Relaxed surfaces of LiVPO5 (P-1)

Miller indices refer to the conventional cell with roughly a = 6.8 Å, b = 7.2 Å, c = 8.0 Å, alpha = 89.6°, beta = 88.5°, gamma = 63.9°. A slab's termination, or an adsorbate's site, needn't be the most stable one. Unless it was free, the lattice is the bulk crystal's, which may come from another functional.

A (010) slab with OH added as an adsorbate (1 H, 8 Li, 41 O, 8 P and 8 V atoms, net moment 1 μB), relaxed in r2SCAN+U with the first 16 atoms held:
66
Lattice="6.8327 0 0 -0.1871 7.8206 0 0 0 30.3077" pbc="T T F"
O 1.461 6.637 6.513
Li 3.193 0.408 7.828
O 1.817 4.169 7.918
V 1.288 5.895 7.903
O 4.757 7.752 7.923
O 3.051 2.074 8.535
O 6.414 5.971 8.567
O 2.266 6.735 8.976
P 2.299 3.215 9.086
P 5.52 7.204 9.057
O 6.677 0.39 9.717
Li 5.346 4.657 9.754
O 1.022 2.858 9.87
O 3.22 4.101 10.02
O 4.718 6.456 10.167
V 2.899 5.988 10.709
V 6.6 1.857 10.919
O 1.047 5.53 11.231
O 4.729 1.47 11.262
O 6.022 3.79 11.466
O 2.589 7.715 11.621
Li 3.953 3.425 11.843
P 0.214 4.707 12.219
P 3.801 0.81 12.298
O 0.455 1.33 12.297
O 3.701 5.344 12.411
Li 0.795 7.296 12.597
O 3.07 2.017 12.924
O 6.308 5.778 13.048
O 1.123 3.867 13.105
O 4.588 0.036 13.375
V 4.468 5.87 13.789
V 1.429 2.197 14.028
O 1.494 0.215 14.445
O 6.406 2.265 14.735
O 4.756 4.186 14.679
O 2.833 6.069 14.899
Li 5.091 0.745 15.21
O 2.173 2.722 15.395
O 5.404 6.696 15.544
P 2.076 7.258 15.528
P 5.662 3.334 15.553
Li 1.948 4.629 15.938
O 3.274 0.367 16.225
O 6.679 4.235 16.326
O 4.804 2.502 16.516
O 1.142 6.565 16.531
V 6.115 6.149 16.911
V 3.051 2.049 17.22
O 1.213 1.56 17.633
O 2.669 3.925 17.713
Li 0.498 3.357 18.029
O 4.902 5.09 17.996
O 6.101 7.583 18.129
P 3.548 4.834 18.706
P 0.376 0.835 18.759
O 3.672 1.579 18.755
O 6.253 2.037 19.124
O 2.814 6.059 19.077
Li 2.798 7.79 19.818
O 1.167 0.37 19.913
O 3.802 3.909 19.931
V 4.806 2.385 20.252
O 4.255 1.218 21.173
O 5.867 3.26 21.398
H 6.047 2.855 22.254

A (010) slab with OH added as an adsorbate (1 H, 8 Li, 41 O, 8 P and 8 V atoms, net moment 1 μB), relaxed in r2SCAN+U with the first 16 atoms held:
66
Lattice="6.8327 0 0 -0.1871 7.8206 0 0 0 30.3077" pbc="T T F"
O 1.461 6.637 6.513
Li 3.193 0.408 7.828
O 1.817 4.169 7.918
V 1.288 5.895 7.903
O 4.757 7.752 7.923
O 3.051 2.074 8.535
O 6.414 5.971 8.567
O 2.266 6.735 8.976
P 2.299 3.215 9.086
P 5.52 7.204 9.057
O 6.677 0.39 9.717
Li 5.346 4.657 9.754
O 1.022 2.858 9.87
O 3.22 4.101 10.02
O 4.718 6.456 10.167
V 2.899 5.988 10.709
V 6.603 1.857 10.922
O 1.047 5.533 11.233
O 4.73 1.47 11.264
O 6.028 3.788 11.471
O 2.591 7.713 11.625
Li 3.955 3.418 11.84
P 0.22 4.705 12.223
P 3.806 0.806 12.301
O 0.464 1.336 12.298
O 3.705 5.338 12.408
Li 0.793 7.301 12.599
O 3.079 2.012 12.934
O 1.14 3.865 13.099
O 6.313 5.772 13.057
O 4.595 0.029 13.373
V 4.467 5.866 13.786
V 1.444 2.206 14.042
O 1.481 0.217 14.45
O 6.428 2.291 14.724
O 4.759 4.196 14.691
O 2.815 6.057 14.889
Li 5.076 0.77 15.211
O 2.189 2.73 15.409
O 5.405 6.708 15.546
P 2.069 7.251 15.522
P 5.668 3.339 15.559
Li 1.963 4.624 15.952
O 3.277 0.354 16.199
O 6.682 4.25 16.334
O 4.822 2.478 16.492
O 1.14 6.57 16.544
V 6.112 6.157 16.906
V 3.075 1.991 17.27
O 1.154 1.569 17.622
O 2.642 3.943 17.776
Li 0.59 3.381 17.989
O 4.889 5.108 17.986
O 6.059 7.596 18.15
P 0.36 0.838 18.743
O 3.647 1.54 18.718
P 3.557 4.829 18.714
O 6.244 2.059 19.188
O 2.846 6.033 19.192
O 1.161 0.389 19.9
O 3.904 3.881 19.931
Li 2.771 7.746 19.899
V 4.927 2.456 20.371
O 4.274 1.245 21.163
O 5.93 3.238 21.6
H 6.05 2.765 22.431

A (010) slab with O added as an adsorbate (8 Li, 41 O, 8 P and 8 V atoms), relaxed in r2SCAN+U with the first 16 atoms held:
65
Lattice="6.8327 0 0 -0.1871 7.8206 0 0 0 30.3077" pbc="T T F"
O 1.461 6.637 6.513
Li 3.193 0.408 7.828
O 1.817 4.169 7.918
V 1.288 5.895 7.903
O 4.757 7.752 7.923
O 3.051 2.074 8.535
O 6.414 5.971 8.567
O 2.266 6.735 8.976
P 2.299 3.215 9.086
P 5.52 7.204 9.057
O 6.677 0.39 9.717
Li 5.346 4.657 9.754
O 1.022 2.858 9.87
O 3.22 4.101 10.02
O 4.718 6.456 10.167
V 2.899 5.988 10.709
V 6.597 1.858 10.92
O 4.72 1.476 11.244
O 1.053 5.516 11.211
O 6.019 3.79 11.457
O 2.576 7.722 11.609
Li 3.949 3.429 11.828
P 0.211 4.71 12.204
P 3.791 0.817 12.281
O 0.436 1.348 12.318
O 3.706 5.342 12.411
Li 0.792 7.309 12.605
O 3.064 2.026 12.911
O 6.31 5.794 13.015
O 1.108 3.871 13.104
O 4.58 0.044 13.353
V 4.481 5.878 13.783
V 1.423 2.21 14.022
O 1.504 0.217 14.441
O 4.807 4.226 14.718
O 6.428 2.3 14.81
O 2.841 6.054 14.885
Li 5.094 0.786 15.174
O 2.193 2.745 15.398
O 5.502 6.783 15.451
P 2.107 7.258 15.509
P 5.684 3.375 15.625
Li 1.956 4.661 16.02
O 3.319 0.358 16.182
O 6.694 4.283 16.412
O 1.187 6.589 16.549
O 4.825 2.565 16.6
V 6.122 6.222 16.854
V 2.983 2.076 17.086
O 1.188 1.57 17.644
O 4.67 5.365 17.742
O 2.626 3.922 17.842
Li 0.592 3.377 18.137
O 6.096 7.614 18.138
P 3.627 4.792 18.713
P 0.459 0.777 18.777
O 3.686 1.347 18.8
O 6.422 1.973 19.375
O 2.89 5.782 19.519
O 4.429 3.8 19.628
O 1.291 0.188 19.836
V 4.662 2.016 19.933
Li 2.771 7.432 20.255
O 4.531 0.795 21.265
O 3.904 2.064 21.563

A (010) slab with O added as an adsorbate (8 Li, 41 O, 8 P and 8 V atoms, net moment 2 μB), relaxed in r2SCAN+U with the first 16 atoms held:
65
Lattice="6.8327 0 0 -0.1871 7.8206 0 0 0 30.3077" pbc="T T F"
O 1.461 6.637 6.513
Li 3.193 0.408 7.828
O 1.817 4.169 7.918
V 1.288 5.895 7.903
O 4.757 7.752 7.923
O 3.051 2.074 8.535
O 6.414 5.971 8.567
O 2.266 6.735 8.976
P 2.299 3.215 9.086
P 5.52 7.204 9.057
O 6.677 0.39 9.717
Li 5.346 4.657 9.754
O 1.022 2.858 9.87
O 3.22 4.101 10.02
O 4.718 6.456 10.167
V 2.899 5.988 10.709
V 6.602 1.856 10.921
O 1.046 5.529 11.22
O 4.731 1.468 11.257
O 6.022 3.79 11.461
O 2.588 7.716 11.62
Li 3.954 3.425 11.835
P 0.212 4.71 12.211
P 3.802 0.811 12.295
O 0.456 1.339 12.307
O 3.701 5.342 12.411
Li 0.798 7.302 12.608
O 3.074 2.022 12.917
O 6.308 5.783 13.038
O 1.123 3.87 13.096
O 4.586 0.038 13.372
V 4.469 5.87 13.788
V 1.429 2.206 14.016
O 1.502 0.22 14.446
O 4.775 4.203 14.696
O 6.423 2.29 14.755
O 2.825 6.057 14.896
Li 5.1 0.77 15.216
O 2.189 2.733 15.396
O 5.432 6.724 15.514
P 2.094 7.263 15.524
P 5.683 3.36 15.58
Li 1.936 4.65 15.968
O 3.303 0.353 16.214
O 6.706 4.278 16.334
O 4.846 2.538 16.563
O 1.158 6.598 16.55
V 6.126 6.2 16.895
V 2.998 2.095 17.105
O 1.175 1.61 17.647
O 2.663 3.986 17.775
Li 0.529 3.406 18.042
O 4.89 5.175 17.957
O 6.055 7.661 18.11
P 3.582 4.866 18.717
P 0.376 0.858 18.757
O 3.687 1.478 18.844
O 6.306 2.081 19.247
O 2.852 6.045 19.218
O 1.161 0.328 19.887
O 3.992 3.927 19.918
V 4.638 2.232 20.013
Li 2.741 7.704 19.954
O 4.292 1.319 21.325
O 5.718 2.918 21.719

A (010) slab with O added as an adsorbate (8 Li, 41 O, 8 P and 8 V atoms, net moment 2 μB), relaxed in r2SCAN+U with the first 16 atoms held:
65
Lattice="6.8327 0 0 -0.1871 7.8206 0 0 0 30.3077" pbc="T T F"
O 1.461 6.637 6.513
Li 3.193 0.408 7.828
O 1.817 4.169 7.918
V 1.288 5.895 7.903
O 4.757 7.752 7.923
O 3.051 2.074 8.535
O 6.414 5.971 8.567
O 2.266 6.735 8.976
P 2.299 3.215 9.086
P 5.52 7.204 9.057
O 6.677 0.39 9.717
Li 5.346 4.657 9.754
O 1.022 2.858 9.87
O 3.22 4.101 10.02
O 4.718 6.456 10.167
V 2.899 5.988 10.709
V 6.608 1.853 10.923
O 1.036 5.55 11.238
O 4.739 1.462 11.279
O 6.028 3.786 11.469
O 2.604 7.704 11.643
Li 3.952 3.41 11.853
P 0.225 4.697 12.221
P 3.822 0.794 12.319
O 0.482 1.321 12.286
O 3.711 5.339 12.41
Li 0.795 7.286 12.603
O 3.095 1.995 12.959
O 1.169 3.848 13.06
O 6.32 5.738 13.09
O 4.617 0.015 13.386
V 4.466 5.855 13.793
V 1.446 2.206 14.035
O 1.461 0.213 14.461
O 6.394 2.277 14.659
O 4.689 4.154 14.675
O 2.836 6.079 14.901
Li 5.109 0.734 15.244
O 2.161 2.752 15.406
P 5.661 3.332 15.502
P 2.085 7.271 15.521
O 5.392 6.662 15.611
Li 1.982 4.621 16.076
O 3.27 0.421 16.181
O 6.686 4.256 16.234
O 4.897 2.489 16.55
O 1.192 6.578 16.568
V 6.186 6.138 16.938
V 2.994 2.015 17.329
O 1.238 1.595 17.667
O 2.953 3.842 17.783
Li 6.192 3.273 18.006
O 5.175 4.977 18.147
O 6.155 7.61 18.133
O 3.645 1.393 18.604
P 0.45 0.798 18.833
P 3.814 4.682 18.869
O 3.067 5.893 19.248
O 6.365 1.947 19.357
O 1.353 0.233 19.842
O 4.149 3.699 19.993
Li 2.89 7.498 20.254
V 5.1 2.253 20.773
O 4.289 0.906 21.179
O 5.886 2.763 22.04

A (010) slab (8 Li, 40 O, 8 P and 8 V atoms, net moment 2 μB), relaxed in r2SCAN+U with the first 16 atoms held:
64
Lattice="6.8327 0 0 -0.1871 7.8206 0 0 0 30.3077" pbc="T T F"
O 1.461 6.637 6.513
Li 3.193 0.408 7.828
O 1.817 4.169 7.918
V 1.288 5.895 7.903
O 4.757 7.752 7.923
O 3.051 2.074 8.535
O 6.414 5.971 8.567
O 2.266 6.735 8.976
P 2.299 3.215 9.086
P 5.52 7.204 9.057
O 6.677 0.39 9.717
Li 5.346 4.657 9.754
O 1.022 2.858 9.87
O 3.22 4.101 10.02
O 4.718 6.456 10.167
V 2.899 5.988 10.709
V 6.609 1.854 10.924
O 1.041 5.541 11.244
O 4.739 1.465 11.284
O 6.031 3.783 11.472
O 2.6 7.709 11.633
Li 3.957 3.416 11.86
P 0.223 4.696 12.227
P 3.816 0.795 12.316
O 0.488 1.327 12.288
O 3.707 5.344 12.401
Li 0.791 7.286 12.599
O 3.086 1.998 12.954
O 1.161 3.845 13.078
O 6.316 5.742 13.085
O 4.604 0.015 13.386
V 4.456 5.851 13.794
V 1.443 2.199 14.034
O 1.458 0.209 14.447
O 4.694 4.131 14.634
O 6.407 2.262 14.654
O 2.804 6.053 14.885
Li 5.099 0.716 15.255
O 2.177 2.72 15.428
P 5.663 3.326 15.481
P 2.068 7.252 15.511
O 5.363 6.642 15.583
Li 1.96 4.625 16.08
O 3.261 0.385 16.171
O 6.688 4.259 16.195
O 4.891 2.488 16.519
O 1.162 6.58 16.559
V 6.161 6.134 16.92
V 3.011 2.037 17.217
O 1.105 1.682 17.677
O 2.893 3.965 17.742
Li 6.454 3.251 17.96
O 5.209 4.946 18.142
O 6.079 7.611 18.104
O 3.581 1.462 18.67
P 0.376 0.83 18.77
P 3.781 4.759 18.774
O 3.147 6.035 19.155
O 6.234 1.931 19.371
O 1.235 0.263 19.828
O 4.024 3.818 20.003
V 4.539 2.036 20.164
Li 2.705 7.463 20.19
O 4.059 0.985 21.275

A (010) slab with O2H added as an adsorbate (1 H, 8 Li, 42 O, 8 P and 8 V atoms, net moment 1 μB), relaxed in r2SCAN+U with the first 16 atoms held:
67
Lattice="6.8327 0 0 -0.1871 7.8206 0 0 0 30.3077" pbc="T T F"
O 1.461 6.637 6.513
Li 3.193 0.408 7.828
O 1.817 4.169 7.918
V 1.288 5.895 7.903
O 4.757 7.752 7.923
O 3.051 2.074 8.535
O 6.414 5.971 8.567
O 2.266 6.735 8.976
P 2.299 3.215 9.086
P 5.52 7.204 9.057
O 6.677 0.39 9.717
Li 5.346 4.657 9.754
O 1.022 2.858 9.87
O 3.22 4.101 10.02
O 4.718 6.456 10.167
V 2.899 5.988 10.709
V 6.611 1.851 10.924
O 1.035 5.55 11.236
O 4.745 1.458 11.284
O 6.029 3.783 11.466
O 2.605 7.705 11.642
Li 3.955 3.411 11.855
P 0.222 4.698 12.219
P 3.823 0.793 12.321
O 0.49 1.32 12.29
O 3.707 5.336 12.406
Li 0.799 7.281 12.614
O 3.096 1.998 12.957
O 1.166 3.849 13.06
O 6.315 5.737 13.086
O 4.611 0.012 13.391
V 4.457 5.85 13.794
V 1.433 2.198 14.016
O 1.47 0.211 14.462
O 6.386 2.271 14.647
O 4.681 4.144 14.668
O 2.821 6.067 14.894
Li 5.108 0.723 15.274
O 2.15 2.729 15.418
P 5.668 3.334 15.491
P 2.093 7.27 15.526
O 5.385 6.648 15.592
Li 1.963 4.646 16.044
O 3.281 0.388 16.208
O 6.706 4.272 16.186
O 4.927 2.513 16.568
O 1.184 6.59 16.573
V 6.187 6.136 16.92
V 2.964 2.124 17.141
O 1.112 1.694 17.72
O 2.923 4.019 17.725
Li 6.438 3.236 17.928
O 6.093 7.62 18.107
O 5.242 4.947 18.164
P 0.388 0.819 18.791
O 3.656 1.438 18.836
P 3.805 4.789 18.77
O 3.194 6.06 19.187
O 6.23 1.929 19.389
O 1.217 0.251 19.869
O 4.007 3.814 19.998
Li 2.783 7.611 20.047
V 4.554 2.077 20.095
O 4.128 1.066 21.312
O 5.742 2.998 21.87
H 4.923 1.575 22.637
O 5.561 2.293 22.962

A (010) slab (8 Li, 40 O, 8 P and 8 V atoms), relaxed in r2SCAN+U with the first 16 atoms held:
64
Lattice="6.8327 0 0 -0.1871 7.8206 0 0 0 30.3077" pbc="T T F"
O 1.461 6.637 6.513
Li 3.193 0.408 7.828
O 1.817 4.169 7.918
V 1.288 5.895 7.903
O 4.757 7.752 7.923
O 3.051 2.074 8.535
O 6.414 5.971 8.567
O 2.266 6.735 8.976
P 2.299 3.215 9.086
P 5.52 7.204 9.057
O 6.677 0.39 9.717
Li 5.346 4.657 9.754
O 1.022 2.858 9.87
O 3.22 4.101 10.02
O 4.718 6.456 10.167
V 2.899 5.988 10.709
V 6.611 1.851 10.924
O 1.035 5.55 11.236
O 4.744 1.458 11.282
O 6.029 3.783 11.465
O 2.605 7.705 11.641
Li 3.953 3.408 11.852
P 0.223 4.697 12.218
P 3.823 0.792 12.321
O 0.488 1.322 12.291
O 3.709 5.334 12.405
Li 0.796 7.282 12.612
O 3.098 1.996 12.959
O 1.167 3.847 13.058
O 6.315 5.734 13.087
O 4.614 0.009 13.387
V 4.459 5.848 13.794
V 1.433 2.2 14.017
O 1.464 0.209 14.458
O 6.386 2.275 14.655
O 4.682 4.148 14.679
O 2.819 6.065 14.889
Li 5.113 0.726 15.262
O 2.152 2.734 15.417
P 5.67 3.339 15.502
P 2.094 7.271 15.518
O 5.389 6.652 15.592
Li 1.974 4.648 16.053
O 3.287 0.393 16.186
O 6.711 4.277 16.194
O 4.93 2.517 16.581
O 1.192 6.596 16.575
V 6.193 6.147 16.921
V 2.963 2.117 17.135
O 1.117 1.7 17.72
O 2.937 4.011 17.744
Li 6.473 3.253 17.936
O 6.099 7.63 18.107
O 5.25 4.964 18.168
P 0.392 0.829 18.797
O 3.609 1.313 18.814
P 3.823 4.783 18.785
O 3.197 6.038 19.228
O 6.239 1.948 19.389
O 1.212 0.257 19.877
V 4.522 2.039 20.003
O 4.059 3.793 20.001
Li 2.765 7.585 20.069
O 4.223 1.193 21.319

A (010) slab with OH added as an adsorbate (1 H, 8 Li, 41 O, 8 P and 8 V atoms, net moment 1 μB), relaxed in r2SCAN+U with the first 16 atoms held:
66
Lattice="6.8327 0 0 -0.1871 7.8206 0 0 0 30.3077" pbc="T T F"
O 1.461 6.637 6.513
Li 3.193 0.408 7.828
O 1.817 4.169 7.918
V 1.288 5.895 7.903
O 4.757 7.752 7.923
O 3.051 2.074 8.535
O 6.414 5.971 8.567
O 2.266 6.735 8.976
P 2.299 3.215 9.086
P 5.52 7.204 9.057
O 6.677 0.39 9.717
Li 5.346 4.657 9.754
O 1.022 2.858 9.87
O 3.22 4.101 10.02
O 4.718 6.456 10.167
V 2.899 5.988 10.709
V 6.589 1.861 10.911
O 1.049 5.514 11.21
O 4.728 1.462 11.268
O 6.007 3.793 11.443
O 2.581 7.717 11.614
Li 3.954 3.448 11.867
P 0.191 4.718 12.196
P 3.786 0.815 12.301
O 0.439 1.345 12.302
O 3.685 5.374 12.417
Li 0.791 7.303 12.563
O 3.04 2.031 12.893
O 6.288 5.81 12.991
O 1.065 3.878 13.118
O 4.555 0.053 13.398
V 4.477 5.872 13.804
V 1.396 2.197 13.993
O 1.508 0.221 14.407
O 4.752 4.13 14.579
O 6.39 2.224 14.79
O 2.808 6.053 14.918
Li 5.165 0.674 15.231
O 2.183 2.738 15.356
P 5.652 3.359 15.533
O 5.509 6.597 15.494
P 2.083 7.277 15.501
Li 1.805 4.639 15.873
O 3.283 0.37 16.208
O 6.66 4.292 16.241
O 1.115 6.661 16.536
O 4.8 2.628 16.591
V 6.121 6.244 17.037
V 2.982 2.129 17.052
O 1.147 1.715 17.594
O 4.519 5.518 17.58
O 2.564 4.006 17.749
O 6.135 0.065 17.815
Li 0.496 3.654 18.063
O 0.052 5.426 18.544
P 0.306 0.962 18.633
P 3.469 4.965 18.575
O 3.574 1.446 18.879
H 0.818 5.905 18.918
O 6.289 2.144 19.227
O 2.715 6.053 19.237
O 0.999 0.214 19.698
O 4.205 4.106 19.661
V 4.591 2.354 19.862
Li 2.607 7.758 19.872
O 4.415 1.802 21.335

A (010) slab with O added as an adsorbate (8 Li, 41 O, 8 P and 8 V atoms, net moment 2 μB), relaxed in r2SCAN+U with the first 16 atoms held:
65
Lattice="6.8327 0 0 -0.1871 7.8206 0 0 0 30.3077" pbc="T T F"
O 1.461 6.637 6.513
Li 3.193 0.408 7.828
O 1.817 4.169 7.918
V 1.288 5.895 7.903
O 4.757 7.752 7.923
O 3.051 2.074 8.535
O 6.414 5.971 8.567
O 2.266 6.735 8.976
P 2.299 3.215 9.086
P 5.52 7.204 9.057
O 6.677 0.39 9.717
Li 5.346 4.657 9.754
O 1.022 2.858 9.87
O 3.22 4.101 10.02
O 4.718 6.456 10.167
V 2.899 5.988 10.709
V 6.524 1.904 10.853
O 4.656 1.533 11.143
O 1.01 5.526 11.098
O 5.958 3.826 11.375
O 2.503 7.782 11.461
Li 3.915 3.574 11.9
P 0.122 4.791 12.103
P 3.689 0.898 12.157
O 3.505 5.482 12.211
O 0.331 1.399 12.265
Li 0.745 7.371 12.418
O 2.916 2.111 12.729
O 6.181 5.93 12.785
O 0.944 3.992 13.107
O 4.437 0.167 13.277
V 1.311 2.255 13.885
V 4.561 6.101 13.916
O 1.432 0.282 14.298
O 4.731 4.203 14.395
O 6.325 2.273 14.698
O 2.734 6.116 14.755
O 5.371 6.675 15.241
Li 5.088 0.763 15.277
O 2.112 2.772 15.253
P 5.565 3.415 15.399
P 1.991 7.312 15.38
Li 1.739 4.686 15.668
O 3.177 0.39 16.127
O 6.571 4.326 16.158
O 4.685 2.673 16.425
O 1.011 6.642 16.369
V 2.878 2.163 16.945
V 6.162 6.125 17.177
O 4.442 5.542 17.372
O 1.054 1.737 17.493
O 2.459 4.075 17.617
O 6.073 0.05 17.725
Li 0.485 3.626 17.94
P 3.384 5.04 18.413
P 0.203 0.991 18.539
O -0.073 5.464 18.488
O 3.454 1.514 18.778
O 6.166 2.2 19.058
O 2.704 6.171 19.056
O 4.138 4.185 19.492
O 0.876 0.317 19.659
V 4.493 2.432 19.734
Li 2.467 7.804 19.757
O 4.344 1.922 21.223

A (010) slab with O added as an adsorbate (8 Li, 41 O, 8 P and 8 V atoms, net moment 2 μB), relaxed in r2SCAN+U with the first 16 atoms held:
65
Lattice="6.8327 0 0 -0.1871 7.8206 0 0 0 30.3077" pbc="T T F"
O 1.461 6.637 6.513
Li 3.193 0.408 7.828
O 1.817 4.169 7.918
V 1.288 5.895 7.903
O 4.757 7.752 7.923
O 3.051 2.074 8.535
O 6.414 5.971 8.567
O 2.266 6.735 8.976
P 2.299 3.215 9.086
P 5.52 7.204 9.057
O 6.677 0.39 9.717
Li 5.346 4.657 9.754
O 1.022 2.858 9.87
O 3.22 4.101 10.02
O 4.718 6.456 10.167
V 2.899 5.988 10.709
V 6.524 1.905 10.852
O 4.657 1.531 11.141
O 1.009 5.531 11.1
O 5.957 3.827 11.375
O 2.504 7.781 11.464
Li 3.915 3.577 11.904
P 0.122 4.791 12.103
P 3.688 0.901 12.155
O 3.505 5.482 12.21
O 0.331 1.4 12.264
Li 0.744 7.369 12.417
O 2.918 2.111 12.73
O 6.18 5.929 12.789
O 0.947 3.991 13.104
O 4.438 0.168 13.276
V 1.309 2.255 13.889
V 4.56 6.096 13.917
O 1.426 0.283 14.299
O 4.73 4.203 14.394
O 6.317 2.272 14.701
O 2.729 6.12 14.754
Li 5.076 0.758 15.194
O 5.364 6.677 15.244
O 2.114 2.775 15.25
P 5.564 3.419 15.403
P 1.988 7.315 15.381
Li 1.731 4.683 15.667
O 3.176 0.395 16.124
O 6.574 4.33 16.153
O 4.682 2.694 16.438
O 1.009 6.646 16.371
V 2.885 2.165 16.948
V 6.163 6.137 17.186
O 4.444 5.55 17.385
O 1.066 1.729 17.492
O 2.464 4.07 17.622
O 6.081 0.052 17.745
Li 0.486 3.631 17.939
P 3.386 5.038 18.421
P 0.213 1.002 18.549
O -0.066 5.465 18.487
O 3.468 1.51 18.786
O 6.178 2.219 19.048
O 2.693 6.162 19.065
O 4.14 4.186 19.503
O 0.883 0.335 19.675
V 4.503 2.433 19.736
Li 2.475 7.801 19.769
O 4.368 1.916 21.224

A (010) slab (8 Li, 40 O, 8 P and 8 V atoms), relaxed in r2SCAN+U with the first 16 atoms held:
64
Lattice="6.8327 0 0 -0.1871 7.8206 0 0 0 30.3077" pbc="T T F"
O 1.461 6.637 6.513
Li 3.193 0.408 7.828
O 1.817 4.169 7.918
V 1.288 5.895 7.903
O 4.757 7.752 7.923
O 3.051 2.074 8.535
O 6.414 5.971 8.567
O 2.266 6.735 8.976
P 2.299 3.215 9.086
P 5.52 7.204 9.057
O 6.677 0.39 9.717
Li 5.346 4.657 9.754
O 1.022 2.858 9.87
O 3.22 4.101 10.02
O 4.718 6.456 10.167
V 2.899 5.988 10.709
V 6.528 1.903 10.862
O 4.65 1.542 11.128
O 1.027 5.514 11.093
O 5.964 3.83 11.379
O 2.502 7.772 11.458
Li 3.925 3.55 11.89
P 3.695 0.894 12.147
P 0.137 4.788 12.106
O 3.521 5.464 12.221
O 0.333 1.407 12.276
Li 0.742 7.382 12.464
O 2.924 2.096 12.735
O 6.211 5.934 12.791
O 0.96 3.986 13.104
O 4.456 0.14 13.234
V 4.522 6.087 13.84
V 1.331 2.267 13.918
O 1.43 0.295 14.334
O 4.767 4.205 14.415
O 6.363 2.281 14.75
O 2.728 6.123 14.758
O 2.148 2.808 15.265
O 5.314 6.641 15.267
P 5.594 3.429 15.431
P 2.013 7.323 15.401
Li 5.168 0.781 15.569
Li 1.791 4.712 15.749
O 3.204 0.407 16.133
O 6.589 4.343 16.218
O 1.064 6.664 16.426
O 4.706 2.695 16.455
V 6.06 6.273 16.896
V 2.905 2.176 16.969
O 5.933 0.264 17.434
O 1.06 1.799 17.5
O 2.569 4.064 17.674
Li 0.501 3.579 17.915
O 4.753 5.374 17.927
P 0.093 0.988 18.39
P 3.457 4.931 18.641
O 3.43 1.41 18.783
O 6.147 2.181 19.083
O 2.676 6.037 19.219
O 0.686 0.06 19.377
Li 2.302 7.72 19.668
V 4.459 2.25 19.817
O 3.951 3.972 19.796
O 4.348 1.583 21.246

A (010) slab with O2H added as an adsorbate (1 H, 8 Li, 42 O, 8 P and 8 V atoms, net moment 1 μB), relaxed in r2SCAN+U with the first 16 atoms held:
67
Lattice="6.8327 0 0 -0.1871 7.8206 0 0 0 30.3077" pbc="T T F"
O 1.461 6.637 6.513
Li 3.193 0.408 7.828
O 1.817 4.169 7.918
V 1.288 5.895 7.903
O 4.757 7.752 7.923
O 3.051 2.074 8.535
O 6.414 5.971 8.567
O 2.266 6.735 8.976
P 2.299 3.215 9.086
P 5.52 7.204 9.057
O 6.677 0.39 9.717
Li 5.346 4.657 9.754
O 1.022 2.858 9.87
O 3.22 4.101 10.02
O 4.718 6.456 10.167
V 2.899 5.988 10.709
V 6.592 1.86 10.913
O 1.047 5.519 11.212
O 4.73 1.462 11.264
O 6.009 3.793 11.445
O 2.583 7.717 11.615
Li 3.954 3.445 11.859
P 0.194 4.717 12.198
P 3.791 0.813 12.299
O 0.441 1.347 12.305
O 3.686 5.369 12.414
Li 0.792 7.304 12.571
O 3.05 2.03 12.896
O 6.289 5.802 13.001
O 1.076 3.876 13.111
O 4.564 0.049 13.392
V 4.471 5.866 13.805
V 1.408 2.203 13.996
O 1.51 0.229 14.407
O 4.752 4.134 14.598
O 6.405 2.241 14.797
O 2.801 6.056 14.912
Li 5.174 0.681 15.197
O 2.193 2.74 15.363
P 5.666 3.372 15.545
O 5.491 6.597 15.493
P 2.079 7.28 15.504
Li 1.829 4.651 15.894
O 3.294 0.371 16.198
O 6.677 4.315 16.243
O 1.107 6.671 16.535
O 4.826 2.633 16.606
V 3.007 2.125 17.049
V 6.093 6.243 17.032
O 1.175 1.679 17.609
O 4.482 5.557 17.589
O 2.564 4.008 17.74
O 6.15 0.033 17.889
Li 0.577 3.557 18.054
O 0.031 5.265 18.489
P 3.45 4.97 18.594
P 0.325 0.956 18.656
O 3.604 1.424 18.858
O 6.321 2.146 19.237
O 2.729 6.044 19.294
O 4.18 4.062 19.646
O 1.02 0.227 19.746
O 6.461 5.655 19.786
V 4.606 2.337 19.855
H 0.153 6.482 19.912
Li 2.651 7.749 19.867
O 4.415 1.774 21.321

A (010) slab with O2H added as an adsorbate (1 H, 8 Li, 42 O, 8 P and 8 V atoms, net moment 1 μB), relaxed in r2SCAN+U with the first 16 atoms held:
67
Lattice="6.8327 0 0 -0.1871 7.8206 0 0 0 30.3077" pbc="T T F"
O 1.461 6.637 6.513
Li 3.193 0.408 7.828
O 1.817 4.169 7.918
V 1.288 5.895 7.903
O 4.757 7.752 7.923
O 3.051 2.074 8.535
O 6.414 5.971 8.567
O 2.266 6.735 8.976
P 2.299 3.215 9.086
P 5.52 7.204 9.057
O 6.677 0.39 9.717
Li 5.346 4.657 9.754
O 1.022 2.858 9.87
O 3.22 4.101 10.02
O 4.718 6.456 10.167
V 2.899 5.988 10.709
V 6.574 1.869 10.902
O 1.068 5.476 11.207
O 4.702 1.494 11.254
O 6.001 3.795 11.432
O 2.556 7.735 11.589
Li 3.956 3.484 11.888
P 0.181 4.718 12.19
P 3.758 0.832 12.277
O 0.404 1.36 12.313
O 3.69 5.401 12.401
Li 0.783 7.31 12.555
O 2.996 2.047 12.877
O 6.297 5.835 12.956
O 1.005 3.86 13.153
O 4.535 0.083 13.369
V 4.492 5.896 13.808
V 1.372 2.181 13.982
O 1.514 0.234 14.384
O 4.802 4.082 14.479
O 6.388 2.164 14.864
O 2.807 6.057 14.865
Li 5.16 0.603 15.194
O 2.173 2.727 15.367
O 5.456 6.583 15.405
P 5.625 3.34 15.508
P 2.076 7.261 15.479
Li 1.794 4.686 15.916
O 3.283 0.386 16.166
O 6.601 4.234 16.284
O 4.633 2.655 16.51
O 1.134 6.633 16.496
V 2.936 2.098 17.027
V 6.075 6.171 16.976
O 1.222 1.596 17.54
O 4.335 5.503 17.553
O 2.473 3.916 17.762
O 6.083 0.057 17.87
Li 0.544 3.637 18.15
O -0.07 5.324 18.534
P 0.276 0.924 18.59
P 3.376 4.939 18.573
O 3.556 1.432 18.733
O 6.323 2.203 19.09
O 2.597 5.924 19.346
O 4.133 4.01 19.629
O 1.004 0.291 19.717
V 4.614 2.323 19.749
O 6.346 5.702 19.838
Li 2.614 7.677 19.762
H 0.081 6.489 19.986
O 4.471 1.708 21.196
